Relaxed structures: Fm-3m HfB12(100) on Pm-3n Nb3Au(100)

1 cell of HfB12(100) on 1 of Nb3Au(100), with [01-1] along [010]; the film is strained by −0.1% and −0.1% in the plane and +0.1% along its normal. The learned potential PET-MAD placed the film on the substrate, for up to three pairs of terminations. DFT then relaxed up to 6 Å on each side of the interface, with the rest of the substrate held and the rest of the film rigid, and the same atoms of each slab alone.

The interface (5 Au, 36 B, 3 Hf and 15 Nb atoms), relaxed in r2SCAN+rVV10:
59
Lattice="5.2034 0 0 0 5.2034 0 0 0 35.84" pbc="T T F"
Au 2.603 2.583 6.684
Nb 1.238 5.186 6.801
Nb 3.96 5.188 6.807
Nb 0.001 2.594 7.823
Nb 2.601 1.298 9.237
Nb 2.598 3.907 9.23
Au 0.001 5.194 9.305
Nb 5.201 2.594 10.486
Nb 1.301 0 11.837
Nb 3.902 0 11.837
Au 2.602 2.602 11.837
Nb 5.177 2.603 13.09
Au 0.032 0.002 14.416
Nb 2.572 1.295 14.444
Nb 2.568 3.91 14.445
Nb 5.115 2.603 15.668
Nb 3.785 0.004 16.909
Au 2.421 2.605 17.015
Nb 1.183 0.005 17.294
Nb 4.87 2.608 18.409
B 2.828 1.023 18.809
B 2.83 4.19 18.81
B 1.072 0.865 19.405
B 1.074 4.351 19.408
B 3.489 1.718 20.244
B 3.492 3.493 20.244
B 0.104 1.709 20.507
B 0.106 3.504 20.509
B 4.2 0.856 21.648
B 2.638 2.598 21.622
B 4.204 4.363 21.647
B 0.949 2.603 21.743
Hf 1.656 0.003 21.827
B 5.194 1.704 22.918
B 3.419 3.487 22.947
B 5.194 3.507 22.915
B 3.431 1.736 22.964
B 0.81 0.886 24.13
B 2.575 0.891 24.133
B 0.808 4.325 24.13
B 2.577 4.326 24.131
B 1.652 1.793 25.373
Hf 4.292 2.604 25.366
B 1.68 3.466 25.403
B 3.477 5.168 25.372
B 5.151 5.194 25.402
B 2.607 0.922 26.555
B 0.814 0.926 26.656
B 0.825 4.344 26.696
B 2.613 4.333 26.662
B 3.473 1.783 27.718
B 0.015 1.729 27.964
B 3.403 3.526 27.972
B 0.098 3.607 28.065
Hf 1.77 0.095 28.676
B 4.234 4.677 28.928
B 1.129 2.543 28.97
B 4.028 1.099 29.212
B 2.767 2.328 29.209

The strained slab of Fm-3m HfB12(100) alone (36 B and 3 Hf atoms), relaxed in r2SCAN+rVV10:
39
Lattice="5.2034 0 0 0 5.2034 0 0 0 23.04" pbc="T T F"
B 2.209 0.601 6.631
B 0.641 0.994 6.641
B 2.602 4.237 6.642
B 1.029 4.625 6.656
B 4.873 1.956 7.476
B 3.564 3.265 7.476
B 3.193 1.584 7.641
B 0.042 3.637 7.656
B 4.228 0.854 8.869
B 0.775 2.585 8.868
B 2.463 2.619 8.869
B 4.195 4.369 8.868
Hf 1.611 0.001 9.174
B 5.125 1.699 10.117
B 3.308 3.516 10.116
B 3.359 1.75 10.175
B 5.085 3.475 10.156
B 0.733 0.888 11.338
B 2.499 0.892 11.341
B 0.731 4.327 11.337
B 2.5 4.327 11.339
B 1.576 1.794 12.581
Hf 4.216 2.606 12.573
B 1.603 3.468 12.611
B 3.4 5.17 12.58
B 5.074 5.196 12.61
B 2.53 0.923 13.762
B 0.738 0.927 13.864
B 0.749 4.345 13.904
B 2.537 4.335 13.87
B 3.396 1.784 14.926
B 5.142 1.73 15.172
B 3.327 3.527 15.18
B 0.022 3.608 15.273
Hf 1.693 0.097 15.884
B 4.157 4.678 16.136
B 1.052 2.545 16.177
B 3.952 1.101 16.42
B 2.69 2.33 16.417

The interface (5 Au, 36 B, 3 Hf and 15 Nb atoms), relaxed in r2SCAN+rVV10:
59
Lattice="5.2034 0 0 0 5.2034 0 0 0 35.84" pbc="T T F"
Nb 5.193 2.581 6.577
Au 0.007 5.185 7.613
Nb 2.603 1.326 7.797
Nb 2.607 3.86 7.791
Nb 0.004 2.588 9
Au 2.605 2.594 10.345
Nb 1.302 5.195 10.282
Nb 3.904 5.197 10.28
Nb 0 2.602 11.615
Au 0 0 12.916
Nb 2.602 1.301 12.916
Nb 2.602 3.902 12.916
Nb 0.022 2.581 14.278
Nb 1.338 5.173 15.422
Nb 3.927 5.194 15.449
Au 2.621 2.612 15.573
Nb 0.009 2.603 16.958
Au 0.065 5.146 17.879
Nb 2.49 1.388 18.122
Nb 2.708 3.964 18.221
B 0.877 2.994 19.139
B 4.35 2.569 19.429
B 4.124 0.885 19.489
B 0.541 1.365 19.581
B 1.716 3.819 20.439
B 3.137 0.033 20.5
B 3.429 3.513 20.569
B 1.45 0.385 20.675
B 2.436 2.771 21.822
B 0.666 4.464 21.806
B 4.187 4.474 21.828
B 2.48 1.091 21.872
Hf 4.994 1.893 22.03
B 1.546 0.183 23.08
B 3.341 0.194 23.079
B 1.536 3.613 23.089
B 3.299 3.632 23.131
B 0.72 1.014 24.29
B 4.154 1.013 24.288
B 0.718 2.782 24.292
B 4.156 2.778 24.288
B 1.619 1.856 25.531
B 4.998 3.684 25.531
Hf 2.435 4.495 25.524
B 5.026 0.154 25.561
B 3.293 1.882 25.56
B 0.749 2.813 26.713
B 0.756 1.021 26.821
B 4.16 2.817 26.814
B 4.171 1.032 26.855
B 1.616 3.674 27.876
B 1.546 0.213 28.131
B 3.361 3.62 28.122
B 3.444 0.295 28.224
Hf 5.116 1.987 28.834
B 2.376 1.365 29.086
B 4.475 4.434 29.128
B 2.171 2.991 29.371
B 0.909 4.22 29.368

The interface (5 Au, 36 B, 3 Hf and 15 Nb atoms), relaxed in r2SCAN+rVV10:
59
Lattice="5.2034 0 0 0 5.2034 0 0 0 35.84" pbc="T T F"
Au 2.603 2.583 6.697
Nb 1.238 5.186 6.814
Nb 3.96 5.188 6.82
Nb 0.001 2.594 7.836
Nb 2.601 1.298 9.25
Nb 2.598 3.907 9.243
Au 0.001 5.194 9.318
Nb 5.201 2.594 10.499
Nb 1.301 0 11.85
Nb 3.902 0 11.85
Au 2.602 2.602 11.85
Nb 0.003 2.662 13.106
Au 5.203 0.056 14.445
Nb 2.608 3.969 14.408
Nb 2.603 1.346 14.476
Nb 0.02 2.643 15.683
Au 2.631 2.781 16.97
Nb 1.281 0.107 17.096
Nb 3.957 0.123 17.13
Nb 0.038 2.649 18.292
B 0.033 4.932 19.26
B 1.761 1.097 19.377
B 3.568 1.089 19.395
Hf 2.657 3.926 19.782
B 0.048 3.504 20.223
B 1.016 2.161 20.611
B 4.308 2.151 20.628
B 0.947 0.371 20.788
B 4.373 0.357 20.796
B 1.786 2.934 21.928
B 3.533 2.932 21.934
B 1.763 4.72 22.002
B 3.554 4.721 22.013
B 2.653 2.051 23.229
B 0.9 3.748 23.231
B 4.418 3.745 23.234
B 2.652 0.373 23.263
Hf 0.046 1.125 23.403
B 1.774 2.899 24.515
B 3.541 2.896 24.512
B 1.773 4.666 24.512
B 3.539 4.665 24.51
B 0.949 0.286 25.716
B 4.385 0.306 25.709
B 0.93 2.055 25.715
B 4.367 2.071 25.714
Hf 2.657 3.781 26.728
B 1.813 1.141 26.981
B 3.502 1.214 26.982
B 0.015 2.938 26.982
B 0.09 4.627 26.98
B 4.229 0.148 28.183
B 1.083 2.21 28.175
B 0.703 0.534 28.389
B 4.611 1.827 28.39
B 2.071 3.199 29.144
B 3.241 4.363 29.144
B 3.643 2.784 29.231
B 1.663 4.774 29.229

The strained slab of Fm-3m HfB12(100) alone (36 B and 3 Hf atoms), relaxed in r2SCAN+rVV10:
39
Lattice="5.2034 0 0 0 5.2034 0 0 0 23.04" pbc="T T F"
B 3.762 0.975 6.617
B 5.045 4.89 6.617
B 2.099 1.144 6.839
B 0.011 3.226 6.838
Hf 2.775 3.898 7.069
B 1.086 2.217 7.741
B 1.01 0.334 7.849
B 4.409 2.14 7.853
B 4.487 0.414 8.095
B 1.809 2.94 9.113
B 3.588 2.94 9.142
B 1.809 4.718 9.14
B 3.601 4.731 9.228
B 2.638 0.385 10.438
B 2.654 2.071 10.409
B 0.941 3.787 10.408
B 4.458 3.771 10.439
Hf 0.062 1.193 10.586
B 1.795 2.927 11.708
B 3.563 2.924 11.705
B 1.794 4.694 11.705
B 3.561 4.693 11.703
B 0.971 0.314 12.909
B 4.407 0.334 12.902
B 0.952 2.083 12.908
B 4.388 2.099 12.907
Hf 2.678 3.809 13.921
B 1.835 1.169 14.174
B 3.524 1.242 14.175
B 0.037 2.966 14.174
B 0.111 4.654 14.172
B 4.25 0.176 15.376
B 1.105 2.237 15.367
B 0.724 0.561 15.582
B 4.633 1.855 15.583
B 2.093 3.227 16.337
B 3.263 4.391 16.337
B 3.665 2.812 16.424
B 1.684 4.802 16.422
